Relaxed crystal structures

MoO3 (P21/c), relaxed in r2SCAN+D4:
{"group": "P2_1/c", "cell": {"a": 5.483, "b": 5.4, "c": 7.138, "beta": 91.96}, "sites": [["Mo", "4e", 0.2421, 0.3332, 0.2402], ["O", "4e", 0.2546, 0.3233, 0.504], ["O", "4e", 0.0344, 0.9855, 0.2907], ["O", "4e", 0.4506, 0.5677, 0.2088]]}

MoO3 (Cm), relaxed in r2SCAN+D4:
{"group": "Im", "cell": {"a": 3.865, "b": 3.515, "c": 9.446, "beta": 86.48}, "sites": [["Mo", "2a", 0, 0, 0], ["O", "2a", 0.9429, 0, 0.1772], ["O", "2a", 0.4536, 0, 0.9713], ["O", "2a", 0.9355, 0.5, 0.9336]]}

MoO3 (P4/nmm), relaxed in r2SCAN+D4:
{"group": "P4/nmm", "origin": 2, "cell": {"a": 5.244, "c": 4.099}, "sites": [["Mo", "2c", 0.25, 0.25, 0.0864], ["O", "2c", 0.25, 0.25, 0.5005], ["O", "4d", 0, 0, 0]]}

MoO3 (C2221), relaxed in r2SCAN+D4:
{"group": "C222_1", "cell": {"a": 5.048, "b": 10.23, "c": 5.115}, "sites": [["Mo", "4b", 0, 0.2978, 0.25], ["O", "4b", 0, 0.4607, 0.25], ["O", "8c", 0.2983, 0.2503, 0.4506]]}

MoO3 (P21), relaxed in r2SCAN+D4:
{"group": "P2_1", "cell": {"a": 5.246, "b": 5.239, "c": 3.974, "beta": 90.09}, "sites": [["Mo", "2a", 0.2417, 0, 0.4227], ["O", "2a", 0.0508, 0.3339, 0.5092], ["O", "2a", 0.2481, 0.0322, -0.0078], ["O", "2a", 0.4564, 0.7443, 0.4907]]}
